Relaxed structures from a DFT study of Hf(NMe2)4 adsorbed on hydroxylated β-Ga2O3(010), with 5.8 terminal OH and 5.8 bridging OH per nm²

They can include metastable forms and reference structures, such as a clean host or a free molecule. Learned potentials proposed many of the starting structures, and made any amorphous part.

A slab (C8Ga48H56HfN4O88), relaxed in r2SCAN+rVV10 with the first 64 atoms held:
205
Lattice="11.595 0 0 -2.9132 11.8541 0 0 0 36" pbc="T T F"
H 0.086 2.013 5
H 5.877 2.017 5.003
H 3.481 5.823 5.08
H 9.279 5.826 5.08
H 0.776 6.104 5.14
H 6.575 6.106 5.142
H 3.143 9.469 5.338
H 8.938 9.467 5.337
O 2.661 6.245 5.365
O 8.458 6.245 5.366
O -0.102 5.953 5.536
O 5.697 5.956 5.538
O 2.764 10.25 5.752
O 8.56 10.249 5.751
O -0.211 1.915 5.909
O 5.583 1.913 5.912
H -0.789 7.461 6.334
H 5.008 7.463 6.335
H 4.661 0.448 6.402
H 10.461 0.448 6.402
H -1.98 11.414 6.382
H 3.818 11.414 6.382
H 4.384 3.201 6.571
H 10.173 3.206 6.567
Ga 0.117 4.928 7.009
Ga 5.914 4.929 7.009
Ga 2.827 6.977 6.999
Ga 8.624 6.977 7
O 1.466 0.061 7.066
O 7.263 0.061 7.067
O -1.32 7.886 7.054
O 4.476 7.888 7.054
O 1.3 11.826 7.138
O 7.098 11.827 7.137
O 1.547 3.789 7.156
O 7.344 3.789 7.156
O 4.306 3.982 7.152
O 10.102 3.982 7.155
O 1.374 8.075 7.207
O 7.172 8.075 7.207
Ga 1.709 9.922 7.244
Ga 7.506 9.922 7.244
Ga 1.116 1.959 7.26
Ga 6.912 1.959 7.261
Ga 2.921 4.041 8.534
Ga 8.717 4.042 8.535
Ga 4.236 1.048 8.644
Ga 10.034 1.049 8.644
O 2.686 2.036 8.598
O 8.483 2.036 8.598
O 0.06 5.902 8.586
O 5.857 5.903 8.587
O 2.857 5.961 8.554
O 8.654 5.961 8.554
Ga -0.029 7.827 8.558
Ga 5.768 7.827 8.558
O 0.17 9.835 8.603
O 5.967 9.835 8.604
Ga -1.381 10.825 8.586
Ga 4.416 10.825 8.587
O 2.834 9.941 8.747
O 8.632 9.941 8.747
O 0.025 1.931 8.768
O 5.823 1.93 8.769
O 4.152 3.979 10.046
O 9.95 3.978 10.041
O 4.507 7.883 10.039
O 7.338 3.848 10.126
O 1.541 3.852 10.131
Ga -0.037 4.845 10.071
Ga 5.763 4.841 10.07
Ga 2.892 7.013 10.066
Ga 8.709 7.013 10.064
O -1.28 7.887 10.068
O 7.133 8.017 10.141
O 4.266 0.039 10.184
O 10.078 0.044 10.186
Ga 1.329 1.87 10.217
Ga 7.126 1.863 10.213
O 1.328 8.018 10.151
Ga 1.546 9.981 10.217
Ga 7.351 9.992 10.213
O -1.405 11.813 10.159
O 4.397 11.807 10.157
Ga 8.775 4.043 11.547
O 8.568 2.049 11.639
Ga 2.981 4.051 11.554
O 0.054 5.911 11.569
O 5.86 5.907 11.571
O 2.827 5.969 11.584
O 8.63 5.968 11.577
Ga -0.139 7.824 11.647
Ga 5.68 7.818 11.558
Ga 4.341 1.054 11.726
Ga 10.149 1.069 11.724
O 0.169 1.927 11.736
O 5.957 1.909 11.726
O 2.772 2.065 11.657
O 0.087 9.802 11.666
O 5.892 9.799 11.65
Ga -1.479 10.816 11.718
Ga 4.312 10.803 11.71
O 2.698 9.939 11.756
O 8.509 9.931 11.757
O 4.29 4.011 12.993
O 10.089 3.972 12.968
O 4.405 7.853 13.017
O 7.422 3.881 13.125
Ga 0.059 4.906 13.083
Ga 5.886 4.888 13.085
Ga 2.807 6.985 13.113
Ga 8.652 6.973 13.111
O -1.347 7.824 13.148
Ga 1.403 1.914 13.246
Ga 7.199 1.892 13.227
O 1.626 3.927 13.164
O 1.258 7.947 13.213
O 7.077 7.953 13.19
Ga 1.413 9.944 13.245
Ga 7.233 9.966 13.228
O 4.248 0.033 13.257
O 10.072 0.039 13.25
O -1.452 11.845 13.261
O 4.365 11.828 13.253
Ga 3.197 4.005 14.495
Ga 9.009 3.954 14.486
Ga 5.524 7.851 14.521
O 0.015 1.988 14.644
O 5.818 1.987 14.617
O 8.56 2.144 14.619
O 2.766 2.179 14.627
O 8.559 5.803 14.576
O -0.021 5.889 14.642
O 2.848 5.901 14.645
O 5.872 5.939 14.613
O 0.009 9.707 14.599
O 5.839 9.708 14.578
O 2.729 9.931 14.737
Ga 10.006 1.041 14.807
Ga 4.207 1.055 14.8
Ga -0.212 7.82 14.828
O 8.512 9.955 14.795
Ga -1.4 10.838 14.812
Ga 4.392 10.81 14.799
H 5.788 2.752 15.217
H -0.001 2.731 15.27
H -0.488 5.271 15.284
H 5.398 5.46 15.335
H 8.978 6.349 15.285
H 3.372 6.385 15.334
H 2.205 10.364 15.448
H 7.975 10.437 15.48
H 9.047 8.489 15.584
O 10.277 4.039 15.877
O 4.489 4.065 15.88
O 9.632 7.748 15.858
O 4.502 7.558 16.044
O 10.212 0.021 16.286
O 4.449 0.095 16.309
O -1.223 11.613 16.431
H 4.192 8.364 16.467
O 4.555 11.507 16.453
H 6.66 0.105 16.726
H 0.866 0.169 16.72
H 9.957 4.541 16.664
H 1.137 5.692 16.656
H 6.41 11.738 16.667
H 0.658 11.829 16.71
H 4.17 3.982 16.781
N 0.433 7.679 16.83
H 7.454 5.874 16.88
H 1.96 9.159 16.968
H 0.303 9.776 17.017
H 2.387 6.864 17.091
H 7.196 7.934 17.11
C 1.337 6.589 17.239
H 7.761 4.178 17.268
C 0.949 8.962 17.339
H 6.947 9.669 17.311
C 7.834 5.209 17.655
C 7.279 8.758 17.825
N 9.209 5.532 18.025
Hf -1.565 7.454 17.967
H 1.211 6.344 18.299
N 8.63 8.88 18.339
H 0.998 8.982 18.429
H 7.156 5.27 18.518
H 9.669 3.542 18.595
H 6.55 8.553 18.626
H 8.505 10.953 18.703
C 9.68 4.558 19.013
C 8.755 10.019 19.224
H -0.895 4.787 19.324
H -1.817 10.104 19.597
N -0.592 7.487 19.789
H 1.505 7.734 19.82
H 9.042 4.55 19.907
H 8.08 9.936 20.09
H 8.964 7.151 20.309
C 0.658 7.642 20.495
C -1.65 7.289 20.78
H 0.852 6.778 21.149
H 0.649 8.532 21.143
H -1.455 6.402 21.399
H -1.74 8.156 21.451

A slab (C8Ga48H56HfN4O88), relaxed in r2SCAN+rVV10 with the first 64 atoms held:
205
Lattice="11.595 0 0 -2.9132 11.8541 0 0 0 36" pbc="T T F"
H 0.086 2.013 5
H 5.877 2.017 5.003
H 3.481 5.823 5.08
H 9.279 5.826 5.08
H 0.776 6.104 5.14
H 6.575 6.106 5.142
H 3.143 9.469 5.338
H 8.938 9.467 5.337
O 2.661 6.245 5.365
O 8.458 6.245 5.366
O -0.102 5.953 5.536
O 5.697 5.956 5.538
O 2.764 10.25 5.752
O 8.56 10.249 5.751
O -0.211 1.915 5.909
O 5.583 1.913 5.912
H -0.789 7.461 6.334
H 5.008 7.463 6.335
H 4.661 0.448 6.402
H 10.461 0.448 6.402
H -1.98 11.414 6.382
H 3.818 11.414 6.382
H 4.384 3.201 6.571
H 10.173 3.206 6.567
Ga 0.117 4.928 7.009
Ga 5.914 4.929 7.009
Ga 2.827 6.977 6.999
Ga 8.624 6.977 7
O 1.466 0.061 7.066
O 7.263 0.061 7.067
O -1.32 7.886 7.054
O 4.476 7.888 7.054
O 1.3 11.826 7.138
O 7.098 11.827 7.137
O 1.547 3.789 7.156
O 7.344 3.789 7.156
O 4.306 3.982 7.152
O 10.102 3.982 7.155
O 1.374 8.075 7.207
O 7.172 8.075 7.207
Ga 1.709 9.922 7.244
Ga 7.506 9.922 7.244
Ga 1.116 1.959 7.26
Ga 6.912 1.959 7.261
Ga 2.921 4.041 8.534
Ga 8.717 4.042 8.535
Ga 4.236 1.048 8.644
Ga 10.034 1.049 8.644
O 2.686 2.036 8.598
O 8.483 2.036 8.598
O 0.06 5.902 8.586
O 5.857 5.903 8.587
O 2.857 5.961 8.554
O 8.654 5.961 8.554
Ga -0.029 7.827 8.558
Ga 5.768 7.827 8.558
O 0.17 9.835 8.603
O 5.967 9.835 8.604
Ga -1.381 10.825 8.586
Ga 4.416 10.825 8.587
O 2.834 9.941 8.747
O 8.632 9.941 8.747
O 0.025 1.931 8.768
O 5.823 1.93 8.769
O 4.15 3.976 10.044
O 9.948 3.976 10.048
O -1.295 7.88 10.04
O 4.504 7.882 10.038
O 1.54 3.848 10.132
O 7.339 3.842 10.135
Ga -0.036 4.838 10.069
Ga 5.762 4.834 10.065
Ga 2.896 7.006 10.069
Ga 8.694 7.001 10.074
O 1.328 8.017 10.139
O 7.128 8.015 10.139
O 10.075 0.048 10.188
O 4.274 0.051 10.19
Ga 1.329 1.869 10.22
Ga 7.128 1.864 10.223
Ga 1.55 9.995 10.211
Ga 7.346 9.992 10.213
O -1.403 11.814 10.157
O 4.397 11.81 10.162
Ga 2.983 4.045 11.558
Ga 8.784 4.035 11.563
O 0.045 5.902 11.57
O 5.85 5.903 11.561
O 2.81 5.963 11.585
O 8.614 5.954 11.591
Ga -0.129 7.82 11.564
Ga 5.669 7.819 11.562
O 0.086 9.804 11.649
O 5.887 9.8 11.65
Ga 4.352 1.068 11.735
Ga 10.155 1.061 11.734
O 0.175 1.922 11.746
O 2.775 2.062 11.655
O 8.577 2.053 11.664
O 2.704 9.944 11.743
O 8.503 9.94 11.748
Ga -1.482 10.817 11.715
Ga 4.319 10.816 11.726
O 5.976 1.911 11.751
O 4.295 4.009 12.985
O 10.094 4.007 13.006
O -1.42 7.845 13.021
O 4.38 7.844 13.015
Ga 0.086 4.895 13.09
Ga 5.886 4.887 13.075
Ga 2.79 6.963 13.128
Ga 8.594 6.952 13.133
O 1.639 3.913 13.17
O 7.442 3.902 13.167
O 1.23 7.944 13.154
O 7.041 7.936 13.157
Ga 1.434 9.967 13.221
Ga 7.238 9.953 13.233
O 4.259 0.038 13.256
O 10.069 0.028 13.256
Ga 1.417 1.9 13.259
Ga 7.208 1.88 13.272
O -1.439 11.829 13.268
O 4.365 11.811 13.291
Ga 3.226 4.004 14.511
Ga 9.003 3.991 14.512
Ga 5.492 7.833 14.52
Ga -0.298 7.85 14.524
O 2.794 2.167 14.62
O 8.582 2.163 14.643
O 5.919 5.931 14.607
O 0.099 5.95 14.622
O 0.039 9.697 14.591
O 5.854 9.68 14.587
O 0.026 1.964 14.653
O 5.819 1.979 14.653
O 2.846 5.901 14.663
O 8.656 5.888 14.678
O 2.733 9.875 14.694
O 8.54 9.886 14.749
Ga 4.218 1.023 14.828
Ga 10.009 1.02 14.818
Ga -1.406 10.805 14.813
Ga 4.388 10.751 14.834
H -0.042 2.753 15.222
H 5.749 2.76 15.233
H 5.415 5.413 15.293
H -0.371 5.465 15.34
H 3.386 6.437 15.329
H 9.195 6.392 15.354
H 2.209 10.183 15.461
H 8 10.302 15.462
O 4.535 4.075 15.86
O 10.318 4.053 15.88
O -1.358 7.534 16.027
O 4.332 7.628 15.95
O 4.42 0.027 16.319
O 10.215 -0.001 16.296
H -1.787 8.325 16.37
O -1.261 11.534 16.453
O 4.538 11.52 16.454
H 0.822 0.09 16.726
H 6.618 0.072 16.725
H 4.13 4.217 16.748
H 0.623 11.722 16.697
H 6.418 11.7 16.677
H 1.955 3.156 16.794
H 10.01 3.964 16.785
H 4.739 7.295 16.78
H 1.422 4.851 16.971
H 1.232 8.724 17.017
H 7.057 6.485 17.229
C 1.785 3.973 17.514
H 2.885 9.075 17.542
H 6.249 4.982 17.688
C 1.903 8.749 17.888
C 6.518 5.979 18.046
H 0.004 6.837 18.077
H 3.805 2.326 18.156
H 0.978 3.628 18.179
H 6.065 8.691 18.152
N 3.001 4.288 18.251
N 5.335 6.712 18.447
N 1.988 7.448 18.516
H 1.5 9.505 18.577
C 3.537 3.094 18.896
H 7.229 5.87 18.879
C 0.686 6.947 18.931
C 5.657 8.046 18.944
Hf 3.44 6.158 19.022
H 4.754 8.549 19.317
H 0.781 5.961 19.411
H 4.442 3.333 19.463
H 2.814 2.647 19.593
H 0.209 7.616 19.663
H 6.381 8.01 19.769
H 5.394 5.084 20.913
N 3.503 6.003 21.048
H 1.702 6.949 21.564
C 4.656 5.379 21.666
C 2.553 6.458 22.039
H 4.381 4.476 22.233
H 5.161 6.063 22.363
H 2.169 5.627 22.648
H 3.01 7.181 22.73

A slab (C8Ga48H56HfN4O88), relaxed in r2SCAN+rVV10 with the first 64 atoms held:
205
Lattice="11.595 0 0 -2.9132 11.8541 0 0 0 36" pbc="T T F"
H 0.086 2.013 5
H 5.877 2.017 5.003
H 3.481 5.823 5.08
H 9.279 5.826 5.08
H 0.776 6.104 5.14
H 6.575 6.106 5.142
H 3.143 9.469 5.338
H 8.938 9.467 5.337
O 2.661 6.245 5.365
O 8.458 6.245 5.366
O -0.102 5.953 5.536
O 5.697 5.956 5.538
O 2.764 10.25 5.752
O 8.56 10.249 5.751
O -0.211 1.915 5.909
O 5.583 1.913 5.912
H -0.789 7.461 6.334
H 5.008 7.463 6.335
H 4.661 0.448 6.402
H 10.461 0.448 6.402
H -1.98 11.414 6.382
H 3.818 11.414 6.382
H 4.384 3.201 6.571
H 10.173 3.206 6.567
Ga 0.117 4.928 7.009
Ga 5.914 4.929 7.009
Ga 2.827 6.977 6.999
Ga 8.624 6.977 7
O 1.466 0.061 7.066
O 7.263 0.061 7.067
O -1.32 7.886 7.054
O 4.476 7.888 7.054
O 1.3 11.826 7.138
O 7.098 11.827 7.137
O 1.547 3.789 7.156
O 7.344 3.789 7.156
O 4.306 3.982 7.152
O 10.102 3.982 7.155
O 1.374 8.075 7.207
O 7.172 8.075 7.207
Ga 1.709 9.922 7.244
Ga 7.506 9.922 7.244
Ga 1.116 1.959 7.26
Ga 6.912 1.959 7.261
Ga 2.921 4.041 8.534
Ga 8.717 4.042 8.535
Ga 4.236 1.048 8.644
Ga 10.034 1.049 8.644
O 2.686 2.036 8.598
O 8.483 2.036 8.598
O 0.06 5.902 8.586
O 5.857 5.903 8.587
O 2.857 5.961 8.554
O 8.654 5.961 8.554
Ga -0.029 7.827 8.558
Ga 5.768 7.827 8.558
O 0.17 9.835 8.603
O 5.967 9.835 8.604
Ga -1.381 10.825 8.586
Ga 4.416 10.825 8.587
O 2.834 9.941 8.747
O 8.632 9.941 8.747
O 0.025 1.931 8.768
O 5.823 1.93 8.769
O 4.152 3.971 10.045
O -1.296 7.881 10.042
O 4.503 7.89 10.036
O 1.54 3.846 10.133
O 7.342 3.846 10.134
O 9.954 3.979 10.053
Ga 5.765 4.833 10.065
Ga -0.034 4.855 10.092
Ga 2.897 7.01 10.064
Ga 8.694 6.994 10.084
O 1.329 8.015 10.139
O 7.127 8.016 10.139
O 4.271 0.043 10.185
O 10.071 0.047 10.184
Ga 1.327 1.871 10.21
Ga 7.127 1.875 10.222
Ga 1.55 9.987 10.215
Ga 7.344 9.992 10.204
O -1.403 11.818 10.151
O 4.398 11.819 10.155
Ga 2.977 4.044 11.551
Ga 8.807 4.047 11.579
O 0.039 5.899 11.602
O 5.838 5.907 11.561
O 2.819 5.957 11.574
O 8.62 5.96 11.601
Ga -0.143 7.812 11.574
Ga 5.675 7.822 11.555
O 0.092 9.8 11.648
Ga 4.358 1.05 11.73
Ga 10.146 1.06 11.724
O 0.171 1.912 11.741
O 2.779 2.051 11.659
O 8.577 2.059 11.659
O 5.883 9.813 11.651
O 8.496 9.956 11.738
Ga -1.477 10.805 11.696
Ga 4.316 10.83 11.716
O 5.973 1.904 11.75
O 2.707 9.96 11.753
O 4.293 4.003 12.995
O 10.102 3.965 13.043
O -1.433 7.896 13.036
O 4.369 7.852 13.002
O 7.406 3.889 13.145
Ga 5.88 4.899 13.076
Ga 2.787 6.951 13.111
O 1.264 7.969 13.133
Ga 1.419 1.898 13.216
O 1.638 3.909 13.158
Ga 0.064 4.93 13.185
Ga 8.603 6.933 13.186
O 7.029 7.95 13.151
Ga 1.437 9.942 13.239
Ga 7.23 9.958 13.211
O -1.414 11.812 13.25
O 4.269 0.017 13.26
O 10.07 0.047 13.262
Ga 7.232 1.914 13.263
O 4.374 11.844 13.275
Ga 3.175 3.99 14.478
Ga 8.954 4.126 14.519
Ga -0.278 7.741 14.508
Ga 5.499 7.857 14.488
O 2.777 2.151 14.637
O 8.623 2.228 14.646
O 5.878 5.95 14.616
O 0.041 9.639 14.626
O 5.842 9.704 14.596
O 5.844 1.948 14.678
O 0.11 1.987 14.721
O 0.058 5.944 14.664
O 2.853 5.891 14.661
O 8.656 5.93 14.673
O 8.522 9.873 14.728
Ga 4.218 1.025 14.804
Ga 10.044 1.09 14.793
O 2.745 9.91 14.774
Ga -1.406 10.747 14.765
Ga 4.404 10.819 14.813
H 5.732 2.77 15.192
H 5.391 5.461 15.319
H 3.416 6.4 15.315
H 0.672 1.64 15.438
H 7.983 10.307 15.424
H 2.202 10.333 15.48
O 4.501 4.05 15.85
O 4.419 7.56 15.994
H 0.677 5.49 16.146
H 7.933 6.444 16.157
H 3.906 8.342 16.227
O 4.367 0.014 16.3
O 10.243 0.09 16.303
O 9.677 4.184 16.327
O -1.027 7.693 16.302
O -1.401 11.683 16.332
O 4.587 11.55 16.453
H 6.719 0.2 16.707
H 4.231 3.842 16.748
H -0.817 8.52 16.749
H -2.298 11.706 16.702
H 0.57 11.734 16.678
H 6.438 11.771 16.661
H 9.447 3.367 16.782
H 0.387 3.293 16.917
H 8.182 8.633 16.944
H 2.092 3.722 17.116
N 0.717 5.344 17.185
N 7.9 6.568 17.193
H 6.492 8.161 17.239
H 7.103 4.628 17.397
H 5.888 5.937 17.394
H 2.729 6.009 17.356
C 1.072 3.947 17.452
H 1.494 7.28 17.468
C 7.535 7.962 17.505
Hf 10.1 5.954 17.57
C 6.887 5.644 17.73
C 1.733 6.251 17.739
H 10.339 2.786 18.306
H -1.711 9.116 18.264
H 1.014 3.74 18.523
H 7.663 8.145 18.574
H 6.911 5.666 18.819
H 1.746 6.173 18.826
H -0.056 9.204 18.909
H 8.694 2.703 18.975
C -1.05 8.743 19.047
C 9.687 3.172 19.091
N 9.609 4.623 19.102
N -0.981 7.292 19.085
H 10.098 2.792 20.037
H -1.446 9.143 19.992
C 8.947 5.009 20.336
C -0.304 6.924 20.317
H 7.973 4.505 20.431
H -0.14 5.848 20.367
H 8.778 6.085 20.371
H 0.673 7.425 20.391
H 9.531 4.724 21.224
H -0.876 7.225 21.207

A slab (C8Ga48H56HfN4O88), relaxed in r2SCAN+rVV10 with the first 64 atoms held:
205
Lattice="11.595 0 0 -2.9132 11.8541 0 0 0 36" pbc="T T F"
H 0.086 2.013 5
H 5.877 2.017 5.003
H 3.481 5.823 5.08
H 9.279 5.826 5.08
H 0.776 6.104 5.14
H 6.575 6.106 5.142
H 3.143 9.469 5.338
H 8.938 9.467 5.337
O 2.661 6.245 5.365
O 8.458 6.245 5.366
O -0.102 5.953 5.536
O 5.697 5.956 5.538
O 2.764 10.25 5.752
O 8.56 10.249 5.751
O -0.211 1.915 5.909
O 5.583 1.913 5.912
H -0.789 7.461 6.334
H 5.008 7.463 6.335
H 4.661 0.448 6.402
H 10.461 0.448 6.402
H -1.98 11.414 6.382
H 3.818 11.414 6.382
H 4.384 3.201 6.571
H 10.173 3.206 6.567
Ga 0.117 4.928 7.009
Ga 5.914 4.929 7.009
Ga 2.827 6.977 6.999
Ga 8.624 6.977 7
O 1.466 0.061 7.066
O 7.263 0.061 7.067
O -1.32 7.886 7.054
O 4.476 7.888 7.054
O 1.3 11.826 7.138
O 7.098 11.827 7.137
O 1.547 3.789 7.156
O 7.344 3.789 7.156
O 4.306 3.982 7.152
O 10.102 3.982 7.155
O 1.374 8.075 7.207
O 7.172 8.075 7.207
Ga 1.709 9.922 7.244
Ga 7.506 9.922 7.244
Ga 1.116 1.959 7.26
Ga 6.912 1.959 7.261
Ga 2.921 4.041 8.534
Ga 8.717 4.042 8.535
Ga 4.236 1.048 8.644
Ga 10.034 1.049 8.644
O 2.686 2.036 8.598
O 8.483 2.036 8.598
O 0.06 5.902 8.586
O 5.857 5.903 8.587
O 2.857 5.961 8.554
O 8.654 5.961 8.554
Ga -0.029 7.827 8.558
Ga 5.768 7.827 8.558
O 0.17 9.835 8.603
O 5.967 9.835 8.604
Ga -1.381 10.825 8.586
Ga 4.416 10.825 8.587
O 2.834 9.941 8.747
O 8.632 9.941 8.747
O 0.025 1.931 8.768
O 5.823 1.93 8.769
O 9.953 3.974 10.044
O -1.294 7.889 10.037
O 4.501 7.888 10.043
O 1.544 3.845 10.131
O 7.34 3.843 10.133
O 4.154 3.972 10.05
Ga -0.029 4.837 10.069
Ga 5.761 4.842 10.077
Ga 2.896 7.002 10.075
Ga 8.696 7.007 10.069
O 1.329 8.023 10.139
O 7.129 8.016 10.143
O 10.067 0.038 10.183
O 4.278 0.051 10.189
Ga 1.329 1.875 10.223
Ga 7.128 1.868 10.211
Ga 1.546 9.996 10.207
Ga 7.351 9.985 10.218
O -1.4 11.819 10.154
O 4.396 11.814 10.154
Ga 3 4.047 11.577
Ga 8.787 4.037 11.552
O 0.042 5.913 11.563
O 5.847 5.902 11.575
O 2.823 5.963 11.582
O 8.62 5.954 11.582
Ga -0.125 7.831 11.559
Ga 5.652 7.812 11.576
Ga 10.159 1.04 11.73
Ga 4.353 1.061 11.734
O 0.176 1.894 11.748
O 5.975 1.912 11.746
O 8.583 2.043 11.658
O 2.782 2.054 11.662
O 0.084 9.825 11.653
O 5.888 9.792 11.659
O 2.697 9.962 11.747
Ga -1.483 10.84 11.721
Ga 4.322 10.805 11.701
O 8.503 9.964 11.761
O 4.307 3.976 13.025
O 10.101 4.001 12.995
O -1.434 7.863 13.006
O 1.607 3.875 13.119
O 7.456 3.901 13.144
Ga 0.095 4.901 13.077
Ga 5.885 4.904 13.122
Ga 8.594 6.944 13.123
O 4.373 7.86 13.055
O 1.223 7.966 13.142
Ga 7.228 1.888 13.219
Ga 2.785 6.936 13.163
O 7.064 7.956 13.154
Ga 1.431 9.975 13.222
O 1.496 0.002 13.282
O 10.066 0.013 13.263
O 4.273 0.068 13.286
Ga 1.44 1.925 13.264
Ga 7.235 9.936 13.25
O 4.389 11.807 13.257
Ga 8.991 3.986 14.48
Ga 3.192 4.131 14.534
Ga 5.537 7.724 14.522
Ga -0.299 7.864 14.491
O 8.584 2.152 14.642
O 2.74 5.905 14.62
O 5.897 5.902 14.627
O 0.044 5.958 14.605
O 5.834 9.627 14.632
O 0.042 9.71 14.599
O 0.057 1.944 14.683
O 5.921 2.002 14.72
O 2.838 2.271 14.687
O 8.655 5.887 14.683
O 2.726 9.869 14.737
Ga 10.025 1.022 14.806
Ga 4.255 1.119 14.825
O 8.545 9.921 14.783
Ga 4.392 10.742 14.774
Ga -1.39 10.83 14.82
H -0.062 2.774 15.184
H -0.415 5.468 15.323
H 9.228 6.395 15.329
H 2.19 10.316 15.431
H 6.481 1.691 15.453
H 5.007 5.048 15.49
H 8.003 10.346 15.489
O 10.317 4.042 15.852
O -1.371 7.568 16.005
O 4.361 4.503 16.08
H 2.307 6.334 16.168
H -1.876 8.352 16.248
O 10.163 0.016 16.305
O 4.47 0.062 16.293
H 6.735 5.592 16.318
O 4.886 7.602 16.342
O 4.413 11.667 16.346
O -1.191 11.569 16.453
H 0.964 0.258 16.695
H 10.07 3.745 16.731
H 3.513 11.714 16.707
H 6.362 11.737 16.675
H 0.67 11.763 16.671
H 5.023 8.45 16.779
H 2.463 8.519 16.964
H 6.43 3.392 17.059
N 2.25 6.444 17.213
H 0.784 7.982 17.206
H 8.121 3.868 17.346
N 6.701 5.454 17.341
H 1.497 4.479 17.363
H 0.25 5.757 17.365
C 1.825 7.824 17.509
H 4.331 2.757 17.642
C 7.078 4.06 17.623
H 8.676 6.212 17.573
C 1.25 5.484 17.712
Hf 4.416 5.873 17.723
H 7.372 7.415 17.692
C 7.662 6.393 17.941
H 4.122 9.057 18.372
C 3.938 2.917 18.643
H 1.906 8.018 18.58
H 2.923 2.492 18.675
H 6.96 3.855 18.688
H 1.253 5.478 18.803
N 3.924 4.332 18.988
H 7.652 6.282 19.025
N 4.804 7.246 19.243
C 4.713 8.694 19.214
H 5.707 9.168 19.165
H 4.547 2.338 19.353
H 4.227 9.081 20.121
C 3.342 4.488 20.309
H 2.353 4.008 20.356
H 5.649 5.782 20.509
C 5.463 6.857 20.479
H 3.219 5.54 20.565
H 6.429 7.373 20.593
H 3.959 4.013 21.087
H 4.861 7.12 21.363

The free adsorbate (C8H24HfN4), relaxed in r2SCAN+rVV10:
37
C8H24HfN4
Hf -0.004 0.018 0.007
C -0.167 -0.198 2.956
N 0.758 0.122 1.886
C 2.087 0.399 2.376
H 0.16 -1.075 3.534
H -0.284 0.637 3.662
H -1.162 -0.427 2.554
H 2.096 1.256 3.066
H 2.757 0.628 1.545
H 2.507 -0.458 2.924
C -2.157 -2.081 -0.905
N -0.904 -1.794 -0.244
C -0.311 -2.987 0.324
H -2.893 -2.521 -0.214
H -2.595 -1.168 -1.315
H -2.027 -2.794 -1.733
H 0.622 -2.747 0.844
H -0.077 -3.735 -0.449
H -0.979 -3.471 1.052
C -1.908 2.482 0.632
N -1.332 1.53 -0.287
C -1.769 1.751 -1.651
H -1.551 2.297 1.648
H -3.007 2.426 0.643
H -1.641 3.517 0.367
H -1.295 1.035 -2.333
H -2.858 1.636 -1.759
H -1.508 2.759 -2.007
C 2.028 1.503 -1.692
N 1.533 0.194 -1.315
C 2.208 -0.864 -2.033
H 3.098 1.615 -1.464
H 1.904 1.692 -2.77
H 1.491 2.291 -1.155
H 3.29 -0.863 -1.834
H 1.813 -1.839 -1.74
H 2.08 -0.764 -3.122
